Relaxed structures: amorphous SiO2/HfO2 with an oxide layer of 50% B and 50% Ta

Each slab has the added oxide between SiO2 below and HfO2 above. Learned potentials melted, quenched and relaxed it. DFT then relaxed only its middle, for up to 12 steps.

A slab (B4Hf24O112Si24Ta4), relaxed in r2SCAN:
168
Lattice="10.5 0 0 0 10.5 0 0 0 29" pbc="T T F"
O 1.002 2.716 5.205
O 2.278 7.878 5.227
O 2.104 0.169 5.268
O 9.487 4.816 5.323
O 1.642 5.239 5.334
O 3.65 2.209 5.471
O 10.461 9.365 5.53
Si 0.465 4.179 5.748
Si 2.14 1.703 5.82
Si 1.547 9.244 5.809
O 4.192 6.049 5.913
Si 2.596 6.413 5.932
O 9.032 7.354 5.913
O 7.857 9.764 5.876
O 6.905 5.936 5.971
O 5.622 3.816 6.069
O 6.033 1.217 6.242
Si 8.516 5.862 6.184
Si 9.152 8.893 6.342
Si 4.952 2.414 6.418
Si 5.515 5.344 6.585
Si 6.982 0.121 6.944
O 0.287 3.91 7.338
O 1.738 9.137 7.413
O 2.01 1.713 7.456
O 2.138 6.531 7.487
O 8.753 5.523 7.748
O 6.092 9.52 7.774
O 8.085 0.843 7.928
O 4.447 2.524 7.969
O 9.304 9.105 7.977
O 5.449 5.414 8.221
O 3.814 0.083 8.336
Si 2.284 7.912 8.309
Si 9.769 4.477 8.438
Si 3.244 1.565 8.498
O 3.886 8.082 8.558
Si 4.805 9.402 8.745
Si 8.781 10.252 8.968
O 8.991 3.412 9.341
O 0.175 5.365 9.521
O 1.414 7.742 9.636
O 9.963 0.291 9.915
Si 5.55 5.272 9.861
O 2.78 1.749 9.996
O 7.722 9.569 9.978
O 6.617 4.082 10.17
O 5.105 9.537 10.289
O 4.148 4.793 10.506
Si 0.84 6.476 10.481
Si 8.117 3.79 10.652
O 6.043 6.591 10.723
Si 6.502 9.806 10.998
O 2.067 6.015 11.442
Si 10.314 0.179 11.5
O 6.52 0.82 11.513
Si 2.283 1.95 11.506
O 8.697 5.011 11.526
O 10.297 7.145 11.548
O 8.312 2.615 11.704
O 2.116 3.519 11.681
Si 3.086 4.792 11.744
O 0.813 1.381 11.779
O 0.556 9.339 11.993
O 6.535 8.805 12.222
Si 6.198 7.226 12.251
O 8.981 0.27 12.428
Si 7.749 1.329 12.418
B 0.217 8.1 12.42
O 3.341 1.258 12.519
O 7.551 6.76 13.006
Si 8.427 5.442 13.052
O 3.746 4.68 13.219
O 4.927 6.933 13.163
O 0.348 7.831 13.774
O 7.194 1.562 13.9
O 9.773 5.659 13.925
O 7.568 4.38 13.959
O 5.309 0.188 14.416
Ta 3.466 0.929 14.391
B 10.373 6.731 14.499
B 6.578 0.524 14.607
O 1.659 1.607 14.717
Ta 4.174 5.919 14.679
O 2.686 6.917 14.954
O 2.847 9.791 15.083
O 4.104 2.323 15.419
O 9.485 2.686 15.444
O 7.438 10.388 15.487
Ta 8.024 3.745 15.691
O 5.526 6.6 15.786
O 0.103 6.837 15.815
Hf 1.717 8.397 15.885
Hf 0.263 1.243 15.956
O 0.156 9.761 15.987
O 6.659 2.747 16.391
O 3.915 4.784 16.354
B 7.589 0.3 16.755
O 8.501 5.005 16.98
Hf 4.685 3.059 17.165
O 8.81 0.682 17.291
O 3.505 8.418 17.489
O 6.539 0.393 17.643
O 0.779 4.74 17.696
O 1.042 0.975 17.767
O 4.035 0.959 17.797
Hf 10.034 6.263 17.839
Hf 4.981 6.38 17.753
O 0.97 8.043 17.792
O 8.912 8.098 17.796
O 5.878 4.607 17.946
O 6.03 8.196 17.867
Hf 10.089 9.692 18.171
Ta 4.804 9.768 18.253
O 3.286 3.114 18.691
O 3.302 6.209 18.942
O 8.591 2.887 19.091
Hf 2.344 1.269 19.245
Hf 1.935 4.554 19.229
Hf 7.577 1.227 19.332
Hf 7.399 4.464 19.278
O 8.605 6.143 19.34
Hf 2.284 8.001 19.319
Hf 7.505 8.01 19.29
O 3.433 9.789 19.608
O 8.603 9.889 19.555
O 6.127 2.672 19.731
O 0.834 6.393 19.736
O 6.088 6.409 19.693
O 0.897 9.734 19.738
O 1.068 2.769 19.832
O 6.012 9.797 19.788
O 2.042 1.057 21.399
O 7.288 1.053 21.387
O 2.045 4.554 21.406
O 7.291 4.56 21.39
O 2.042 8.05 21.399
O 7.29 8.052 21.394
O 4.762 1.045 21.587
O 10.017 1.055 21.589
O 4.767 4.548 21.596
O 10.018 4.552 21.593
O 4.765 8.046 21.593
O 10.016 8.053 21.587
Hf 0.635 2.804 21.887
Hf 5.878 2.797 21.871
Hf 0.636 6.303 21.884
Hf 5.884 6.298 21.881
Hf 0.633 9.802 21.879
Hf 5.879 9.798 21.876
Hf 3.297 1.045 22.984
Hf 8.545 1.052 22.973
Hf 3.3 4.545 22.989
Hf 8.545 4.552 22.976
Hf 3.297 8.044 22.984
Hf 8.548 8.052 22.976
O 7.253 2.804 23.338
O 7.253 9.808 23.345
O 2.006 2.797 23.362
O 4.449 2.792 23.406
O 9.693 2.801 23.408
O 2.005 6.304 23.361
O 4.449 6.294 23.411
O 7.255 6.303 23.355
O 9.695 6.304 23.402
O 2.006 9.802 23.35
O 4.448 9.794 23.409
O 9.695 9.802 23.402

A slab (B4Hf24O112Si24Ta4), relaxed in r2SCAN:
168
Lattice="10.5 0 0 0 10.5 0 0 0 29" pbc="T T F"
O 3.56 4.599 5.135
O 1.228 3.155 5.338
O 6.222 5.467 5.389
O 5.62 2.829 5.462
O 1.014 5.761 5.488
O 0.452 0.403 5.733
O 6.392 0.08 5.846
Si 5.069 4.354 5.782
Si 2.032 4.522 5.787
O 8.871 6.285 5.803
O 6.923 8.059 5.911
O 0.21 8.219 5.993
Si 7.275 6.494 6.144
Si 0.953 1.858 6.299
Si 10.4 6.647 6.289
Si 6.131 1.59 6.414
Si 7.186 9.444 6.725
Si 10.399 9.663 6.666
O 8.786 9.761 6.836
O 2.431 1.623 6.909
O 7.603 1.926 6.973
O 10.278 2.245 7.353
O 4.848 4.446 7.389
O 2.263 4.556 7.399
O 5.017 1.381 7.567
O 8.531 4.134 7.729
O 7.056 6.276 7.736
Si 8.781 2.547 7.86
O 0.083 6.417 7.9
Si 3.51 1.493 8.101
O 0.661 9.747 8.111
O 6.623 9.384 8.26
Si 3.548 4.322 8.358
Si 7.683 5.137 8.667
O 3.064 0.186 8.91
O 3.448 2.837 9.005
O 8.631 2.152 9.398
Si 10.331 6.079 9.442
Si 1.567 10.232 9.354
O 6.578 4.458 9.629
O 3.594 5.389 9.553
O 8.766 5.751 9.683
Si 7.022 9.311 9.835
O 0.713 4.796 9.89
O 0.759 0.985 9.977
O 8.431 8.546 9.976
O 7.254 0.243 10.514
O 0.1 7.302 10.471
O 1.838 9.195 10.564
O 5.876 8.591 10.718
Si 8.055 1.594 10.797
Si 6.429 4.072 11.207
Si 3.736 5.429 11.171
Si 9.377 8.095 11.214
O 6.894 2.541 11.397
Si 0.483 1.444 11.498
Si 0.939 4.452 11.468
O 4.891 4.373 11.613
O 4.087 6.937 11.575
O 1.114 2.887 11.732
O 9.374 1.494 11.751
O 2.339 5.114 11.913
Si 4.878 8.275 11.94
Si 2.21 9.524 12.114
O 7.388 4.887 12.185
O 10.129 4.939 12.248
O 8.59 7.101 12.196
O 9.8 9.328 12.161
O 3.839 9.511 12.192
O 1.417 0.469 12.47
Si 8.723 5.588 12.72
O 1.609 8.634 13.302
O 5.634 7.966 13.362
Ta 10.453 9.512 14.027
O 8.753 5.532 14.307
O 5.799 1.76 14.48
O 9.885 0.637 14.663
O 7.978 2.696 14.738
B 6.651 2.82 14.743
O 9.298 8.282 14.694
O 3.705 3.37 14.808
B 5.421 0.64 15.106
O 6.038 4.012 15.099
Ta 5.999 8.284 15.192
O 6.362 10.106 15.181
B 4.682 4.126 15.385
O 4.142 0.478 15.622
O 0.924 2.672 15.728
Hf 9.201 6.619 15.826
O 1.021 9.261 15.818
Hf 2.744 2.087 15.893
Hf 9.476 2.255 15.957
O 7.262 7.276 16.044
O 0.729 6.848 16.251
O 4.588 8.351 16.34
O 4.348 4.975 16.391
B 1.285 8.065 16.444
O 9.494 4.44 16.616
O 10.054 0.927 17.556
O 8.19 2.54 17.627
O 3.381 2.889 17.557
O 2.042 8.347 17.613
O 2.342 0.529 17.716
Hf 4.073 9.862 17.669
O 5.681 0.403 17.849
O 9.671 8.829 17.778
O 9.098 6.311 17.928
Hf 7.756 4.595 18.113
Hf 0.374 4.907 18.144
O 5.921 5.901 18.079
O 2.403 5.526 18.178
Ta 0.615 9.918 18.189
Ta 4.299 4.679 18.31
O 5.995 3.503 18.433
O 0.875 3.106 18.797
O 4.18 8.443 19.112
Hf 9.405 2.022 19.25
Hf 5.855 1.701 19.318
O 9.206 4.036 19.324
Hf 2.512 2.059 19.358
Hf 2.38 7.216 19.395
Hf 9.234 7.646 19.448
O 7.486 8.557 19.427
Hf 5.969 7.333 19.474
O 0.74 8.664 19.721
O 0.611 0.722 19.808
O 4.064 0.704 19.819
O 3.91 3.427 19.808
O 0.537 6.12 19.796
O 7.663 1.07 19.886
O 4.132 6.035 19.879
O 7.602 5.989 19.927
O 2.352 1.949 21.527
O 5.855 1.952 21.524
O 9.346 1.955 21.528
O 2.368 7.198 21.52
O 5.862 7.201 21.52
O 9.354 7.203 21.526
O 2.361 4.671 21.719
O 5.861 4.673 21.722
O 9.36 4.676 21.73
O 2.357 9.923 21.716
O 5.861 9.926 21.715
O 9.359 9.925 21.718
Hf 0.608 0.539 22.009
Hf 4.109 0.54 22.004
Hf 7.609 0.544 22.007
Hf 0.613 5.786 22.009
Hf 4.112 5.789 22.006
Hf 7.609 5.792 22.012
Hf 2.358 3.202 23.112
Hf 5.857 3.203 23.112
Hf 9.356 3.204 23.116
Hf 2.363 8.451 23.105
Hf 5.861 8.454 23.104
Hf 9.36 8.455 23.11
O 0.602 1.907 23.482
O 4.107 1.909 23.479
O 7.601 1.91 23.485
O 0.612 4.349 23.542
O 4.106 4.352 23.537
O 7.607 4.353 23.541
O 0.617 7.157 23.476
O 4.116 7.159 23.477
O 7.606 7.162 23.484
O 0.61 9.598 23.535
O 4.11 9.602 23.529
O 7.612 9.604 23.532

A slab (B4Hf24O112Si24Ta4), relaxed in r2SCAN:
168
Lattice="10.5 0 0 0 10.5 0 0 0 29" pbc="T T F"
O 8.038 7.598 5.19
O 9.515 9.741 5.212
O 1.297 8.131 5.275
O 1.598 0.231 5.439
O 1.614 5.299 5.392
O 8.597 4.931 5.575
O 2.584 2.646 5.689
O 6.602 9.758 5.668
Si 8.099 9.102 5.819
Si 0.568 9.525 5.773
Si 1.216 6.733 6.116
O 4.185 0.449 6.15
O 0.085 3.268 6.187
Si 1.607 3.85 6.197
Si 8.619 6.443 6.154
Si 2.69 1.112 6.272
O 10.165 6.702 6.555
Si 9.147 3.828 6.651
O 7.977 2.748 6.817
Si 5.559 10.349 6.808
O 8.351 9.051 7.431
O 0.426 9.484 7.399
O 7.773 6.522 7.526
O 2.138 6.81 7.451
O 6.371 1.012 7.555
O 2.039 4.202 7.715
O 2.243 1.185 7.841
O 9.152 0.88 8.017
Si 7.746 1.691 8.012
O 5.19 9.317 8.04
O 9.245 4.48 8.159
Si 9.56 9.828 8.187
Si 2.451 5.575 8.463
Si 8.066 5.465 8.707
O 4.051 5.562 8.709
O 6.657 4.666 8.786
Si 2.667 1.185 9.384
O 4.219 0.716 9.486
O 7.555 2.215 9.546
Si 5.251 4.922 9.536
O 9.512 9.098 9.632
Si 5.182 9.899 9.595
O 1.716 5.773 9.874
O 8.587 6.39 9.929
O 2.177 2.628 10.036
O 4.675 3.574 10.208
O 6.635 10.404 10.15
Si 9.199 7.788 10.576
O 1.997 0.398 10.701
O 5.666 5.939 10.716
O 4.719 8.847 10.726
Si 7.089 1.312 10.817
O 0.129 7.386 11.192
Si 1.496 6.572 11.266
Si 2.001 1.869 11.497
O 2.685 7.62 11.521
O 5.874 1.918 11.7
Si 4.701 3.008 11.722
O 8.227 8.2 11.782
O 8.256 1.28 11.943
Si 4.05 8.223 12.067
O 3.372 2.282 12.272
Si 5.655 5.727 12.3
O 0.76 2.026 12.461
O 1.454 5.493 12.473
O 5.053 4.278 12.696
O 4.899 7.034 12.837
O 7.177 5.858 12.881
O 8.163 3.708 13.039
B 8.295 5.05 13.173
O 3.972 9.294 13.295
Si 8.218 2.097 13.357
O 9.361 5.811 13.53
B 0.188 2.533 13.596
Hf 7.95 7.893 13.713
O 1.385 7.514 14.043
O 9.617 1.829 14.119
O 0.497 3.727 14.109
O 6.506 9.18 14.092
O 6.981 1.63 14.262
Ta 0.785 5.589 14.272
O 9.47 8.967 14.428
Si 5.024 9.608 14.5
O 4.805 0.762 14.738
B 5.838 1.716 14.993
O 1.81 10.046 15.218
O 2.506 2.383 15.255
O 7.6 6.697 15.291
Ta 0.528 8.576 15.311
O 2.361 5.302 15.359
O 0.005 6.712 15.904
Ta 2.849 0.892 16.036
O 5.626 2.573 15.973
O 4.66 9.179 16.035
O 4.898 6.312 16.277
O 10.16 4.188 16.709
Ta 3.311 5.669 16.928
Hf 6.806 6.128 16.873
O 0.131 9.246 17.136
O 2.068 7.135 17.473
O 4.111 0.865 17.622
O 1.636 1.218 17.603
O 4.106 4.042 17.649
O 6.805 4.203 17.757
Hf 0.111 5.855 17.831
O 6.683 7.949 17.825
O 6.603 0.728 17.911
Hf 5.429 9.568 17.886
Hf 5.502 2.602 17.988
Hf 0.306 2.879 18.002
O 1.768 4.51 17.956
O 8.5 6.12 18.106
B 10.087 8.957 18.314
O 9.158 1.999 18.594
O 10.143 7.706 18.902
O 9.098 9.688 18.944
O 3.835 6.126 19.035
O 3.927 9.275 19.101
O 9.963 4.391 19.241
Hf 2.748 0.802 19.346
Hf 7.914 0.774 19.428
Hf 8.007 4.368 19.392
Hf 2.515 7.732 19.415
Hf 7.995 7.777 19.42
Hf 3.018 4.247 19.519
O 4.099 2.453 19.604
O 1.537 2.543 19.842
O 6.841 2.593 19.847
O 6.736 9.475 19.891
O 1.565 9.614 19.887
O 1.466 6.056 19.971
O 6.971 6.062 19.999
O 2.723 0.8 21.555
O 7.973 0.799 21.559
O 2.72 4.3 21.557
O 7.972 4.299 21.561
O 2.723 7.8 21.554
O 7.974 7.798 21.559
O 0.194 0.799 21.747
O 5.445 0.8 21.751
O 0.193 4.3 21.752
O 5.443 4.297 21.751
O 0.194 7.8 21.751
O 5.447 7.798 21.75
Hf 6.56 2.55 22.044
Hf 1.309 2.551 22.038
Hf 6.559 6.048 22.042
Hf 1.308 6.051 22.038
Hf 1.31 9.55 22.036
Hf 6.561 9.549 22.041
Hf 3.973 0.798 23.141
Hf 9.226 0.798 23.142
Hf 3.972 4.297 23.142
Hf 9.223 4.299 23.145
Hf 3.973 7.798 23.138
Hf 9.224 7.799 23.144
O 2.677 2.551 23.513
O 7.929 2.551 23.518
O 2.676 6.054 23.512
O 7.927 6.05 23.517
O 2.678 9.552 23.511
O 7.928 9.552 23.516
O 5.12 2.548 23.568
O 10.371 2.547 23.565
O 5.118 6.047 23.564
O 10.37 6.05 23.566
O 5.12 9.547 23.564
O 10.371 9.549 23.564

A slab (B4Hf24O112Si24Ta4), relaxed in r2SCAN:
168
Lattice="10.5 0 0 0 10.5 0 0 0 29" pbc="T T F"
O 3.55 8.438 5.093
O 6.117 7.909 5.154
O 8.722 7.001 5.325
O 0.806 8.001 5.287
O 2.307 5.9 5.534
Si 2.321 7.546 5.715
O 5.354 0.035 5.752
O 6.654 5.325 5.795
Si 4.986 8.916 5.779
Si 7.18 6.887 5.885
O 6.625 2.439 6.156
Si 10.06 7.42 6.191
O 7.717 10.283 6.62
Si 6.469 0.862 6.677
O 0.992 3.598 6.728
Si 6.401 3.985 6.737
Si 1.484 5.181 6.782
O 0.138 6.085 6.952
O 9.618 8.591 7.243
O 4.889 4.062 7.307
O 2.421 7.739 7.329
O 7.299 7.582 7.37
O 4.834 8.659 7.385
Si 8.091 9.01 7.608
O 7.447 4.266 7.937
O 2.571 5.163 8.008
Si 1.266 2.675 8.062
O 0.709 1.144 8.175
Si 3.432 8.661 8.18
O 2.777 10.134 8.172
O 6.251 1.048 8.301
O 2.889 2.609 8.254
Si 3.678 4.028 8.374
Si 1.565 0.135 9.08
O 7.575 9.363 9.094
O 0.772 3.586 9.295
Si 6.955 0.283 9.567
Si 7.49 4.498 9.6
O 0.643 9.45 9.592
O 8.868 5.305 9.745
O 3.698 8.182 9.657
O 4.079 4.2 9.922
O 8.328 1.004 10.03
O 6.264 5.383 10.234
O 2.096 0.847 10.399
O 10.18 7.415 10.422
O 7.575 3.257 10.714
O 5.871 0.198 10.766
Si 0.799 3.654 10.892
Si 9.668 6.014 10.928
Si 4.853 5.109 11.008
Si 0.481 8.666 10.98
Si 8.622 2.072 11.19
Si 3.472 7.919 11.216
O 10.064 2.727 11.274
O 0.474 5.154 11.377
O 3.966 6.404 11.414
O 1.924 8.209 11.602
O 2.09 3.046 11.679
Si 2.268 1.428 11.877
O 4.413 8.911 12.07
O 10.126 9.481 12.072
Si 4.995 10.422 12.11
O 8.67 6.286 12.178
O 3.76 0.959 12.285
O 4.97 4.399 12.475
O 8.763 1.191 12.587
O 1.068 0.943 12.853
Si 10.076 0.275 13.065
O 5.963 0.055 13.383
Si 8.998 6.397 13.744
O 9.746 5.018 14.127
O 2.213 4.361 14.231
Ta 4.109 4.393 14.192
O 10.036 7.565 14.182
O 4.145 2.512 14.476
O 7.603 6.724 14.497
B 6.728 10.38 14.498
O 9.887 10.392 14.618
O 3.957 6.305 14.675
O 1.682 6.797 14.768
O 7.211 9.105 14.812
Ta 0.525 3.944 15.104
B 0.511 7.371 15.131
B 6.969 7.769 15.113
O 7.04 1.047 15.206
B 2.956 7.004 15.288
O 1.317 2.241 15.425
O 9.261 2.927 15.527
O 5.317 4.333 15.744
Hf 5.147 1.798 16.005
O 4.832 10.363 16.036
O 6.129 7.424 16.148
O 3.159 7.869 16.323
O 0.243 7.755 16.412
Hf 9.971 9.701 16.537
Ta 8.414 1.815 16.715
O 0.453 4.763 16.719
O 1.5 9.885 16.932
Hf 1.744 1.358 17.068
Hf 4.848 8.764 17.148
O 10.207 1.112 17.19
O 6.544 2.472 17.345
Hf 5.909 5.472 17.32
O 8.123 10.314 17.262
O 3.706 1.942 17.455
O 7.734 5.672 17.827
O 2.362 6.131 18.114
Hf 1.479 8.168 18.224
O 8.69 2.708 18.34
O 1.599 2.936 18.381
O 5.019 6.954 18.389
O 3.412 9.352 18.467
Ta 0.942 4.789 18.645
O 10.101 9.161 18.563
O 4.837 4.387 18.843
O 0.041 6.612 18.795
O 6.012 9.528 18.789
Hf 8.14 9.644 19.234
Hf 7.007 2.689 19.392
Hf 3.482 2.75 19.41
O 5.185 1.63 19.647
Hf 8.728 5.995 19.553
Hf 3.681 6.174 19.617
O 10.098 4.442 19.81
Hf 4.424 10.266 19.868
O 2.713 0.954 20.044
O 7.845 7.824 20.024
O 7.683 0.883 20.111
O 2.438 4.515 20.08
O 2.432 7.746 20.097
O 7.404 4.483 20.16
O 3.675 2.688 21.742
O 8.924 2.685 21.74
O 3.676 6.176 21.741
O 8.924 6.182 21.74
O 3.678 9.677 21.736
O 8.93 9.679 21.74
O 1.145 2.68 21.931
O 6.396 2.682 21.934
O 1.146 6.179 21.931
O 6.397 6.18 21.937
O 1.15 9.68 21.939
O 6.401 9.678 21.929
Hf 2.262 0.931 22.221
Hf 7.513 0.932 22.217
Hf 2.265 4.431 22.223
Hf 7.514 4.431 22.223
Hf 2.265 7.929 22.218
Hf 7.517 7.929 22.222
Hf 4.927 2.68 23.327
Hf 10.176 2.68 23.325
Hf 4.927 6.178 23.328
Hf 10.178 6.179 23.326
Hf 4.93 9.677 23.32
Hf 10.177 9.679 23.328
O 0.821 0.931 23.75
O 3.631 0.932 23.692
O 6.072 0.927 23.742
O 8.878 0.934 23.693
O 0.825 4.428 23.748
O 3.632 4.437 23.701
O 8.882 4.437 23.698
O 0.827 7.927 23.748
O 3.634 7.93 23.691
O 6.077 7.931 23.749
O 8.884 7.932 23.697
O 6.076 4.427 23.752

A slab (B4Hf24O112Si24Ta4), relaxed in r2SCAN:
168
Lattice="10.5 0 0 0 10.5 0 0 0 29" pbc="T T F"
O 10.174 3.996 5.173
O 0.719 6.55 5.241
O 10.313 9.225 5.334
O 7.575 3.194 5.475
O 9.475 1.37 5.564
O 2.319 4.42 5.551
O 6.128 1.006 5.651
O 4.923 3.544 5.826
Si 0.816 5 5.805
Si 9.132 2.937 5.881
Si 0.765 8.012 5.944
O 2.261 8.677 6.005
O 4.152 6.164 6.094
Si 10.264 0.127 6.218
Si 6.217 2.586 6.152
O 5.412 8.695 6.228
Si 3.755 4.588 6.324
O 3.888 0.28 6.404
O 1.303 0.606 6.434
Si 5.433 10.312 6.545
Si 2.505 10.096 6.807
Si 4.936 7.294 6.97
O 0.504 5.069 7.403
O 6.242 6.45 7.417
O 9.269 3.171 7.486
O 0.287 7.834 7.489
O 9.679 10.195 7.681
O 6.409 2.52 7.777
O 8.171 8.088 7.838
O 3.454 4.271 7.888
O 6.099 10.469 8.028
Si 9.619 8.668 8.239
Si 9.75 4.507 8.271
O 4.032 7.667 8.274
O 8.523 5.543 8.397
Si 7.463 6.754 8.41
O 2.544 9.824 8.399
Si 6.594 1.3 8.838
Si 3.303 3.402 9.258
Si 3.275 8.683 9.267
O 8.113 1.078 9.352
O 3.417 1.775 9.38
O 1.816 3.63 9.799
O 9.926 8.574 9.795
O 9.96 4.307 9.851
O 7.005 7.045 9.97
O 5.757 1.558 10.148
O 2.26 7.829 10.158
O 4.37 3.952 10.339
O 4.199 9.569 10.308
O 10.323 1.869 10.566
Si 0.476 3.335 10.614
Si 8.841 1.247 10.79
Ta 4.157 0.834 10.926
Si 9.737 8.884 11.362
O 9.138 10.355 11.539
Si 7.252 7.139 11.586
O 7.851 2.115 11.717
Si 1.958 7.714 11.744
O 4.708 5.978 11.821
Si 4.544 4.39 11.878
O 1.562 6.175 12.005
O 8.64 7.888 11.952
O 2.638 1.155 12.096
O 0.69 8.686 12.085
O 0.744 3.669 12.174
O 7.541 5.65 12.165
O 6.061 7.925 12.412
O 5.356 0.994 12.456
O 3.309 8.115 12.549
O 5.748 3.553 12.557
Si 6.535 2.116 12.671
O 3.19 4.143 12.74
Si 1.703 4.809 12.836
Si 4.653 7.223 12.873
B 7.966 5.242 13.393
O 8.806 4.21 13.567
Ta 1.643 1.39 13.767
O 10.304 1.458 13.774
O 7.203 1.961 14.146
O 1.287 5.068 14.348
O 4.479 6.689 14.371
O 7.479 5.902 14.537
O 1.923 2.811 14.896
Hf 9.142 2.764 14.855
O 2.097 0.085 14.95
B 1.364 4.113 15.452
O 4.534 1.262 15.609
O 2.1 7.433 15.917
O 10.485 3.846 15.99
Hf 6.324 1.74 16.071
O 7.625 3.549 16.076
Hf 3.686 5.911 16.065
O 7.199 10.455 16.108
O 5.221 4.559 16.213
Ta 6.906 5.381 16.236
O 2.258 4.617 16.428
O 9.18 1.213 16.516
B 1.097 7.002 16.541
B 8.39 0.061 16.704
Hf 3.075 0.556 16.714
O 5.965 7.048 16.872
O 0.17 6.488 17.225
O 8.186 5.536 17.69
O 8.901 9.718 17.688
O 1.403 10.305 17.708
O 3.802 9.496 17.796
O 6.163 2 17.991
O 3.73 6.528 17.969
O 3.16 2.125 18.076
Hf 10.167 4.598 18.062
Hf 10.281 0.736 18.406
O 0.24 2.673 18.407
Ta 5.217 8.097 18.363
O 6.261 9.623 18.564
O 1.319 4.787 19.204
O 1.501 7.964 19.449
Hf 5.101 2.589 19.465
Hf 2.506 9.695 19.516
Hf 2.001 2.745 19.585
Hf 2.525 6.341 19.576
O 6.502 7.376 19.555
Hf 7.974 9.221 19.557
O 6.288 4.215 19.715
Hf 7.566 5.643 19.685
O 1.288 0.83 19.937
O 9.243 4.519 19.872
O 9.065 0.439 19.963
O 3.676 4.035 19.978
O 9.017 7.652 20.03
O 3.997 7.975 19.995
O 4.082 0.842 20.093
O 2.654 2.521 21.659
O 7.904 2.523 21.663
O 2.645 6.007 21.661
O 7.895 6.007 21.663
O 2.652 9.511 21.66
O 7.904 9.511 21.661
O 10.428 9.508 21.85
O 5.179 2.516 21.856
O 10.428 2.513 21.853
O 5.171 6.015 21.862
O 10.421 6.009 21.858
O 5.174 9.512 21.857
Hf 4.063 0.766 22.145
Hf 9.315 0.76 22.143
Hf 4.058 4.264 22.148
Hf 9.305 4.26 22.149
Hf 4.058 7.762 22.149
Hf 9.309 7.758 22.146
Hf 1.395 2.512 23.241
Hf 6.646 2.515 23.246
Hf 1.39 6.008 23.245
Hf 6.641 6.013 23.249
Hf 1.394 9.508 23.241
Hf 6.644 9.512 23.243
O 2.686 0.764 23.61
O 7.937 0.765 23.61
O 2.682 4.261 23.619
O 7.931 4.264 23.624
O 2.682 7.76 23.616
O 7.934 7.761 23.614
O 0.247 0.758 23.668
O 5.497 0.764 23.671
O 0.24 4.259 23.675
O 5.49 4.264 23.677
O 0.243 7.761 23.674
O 5.493 7.767 23.679
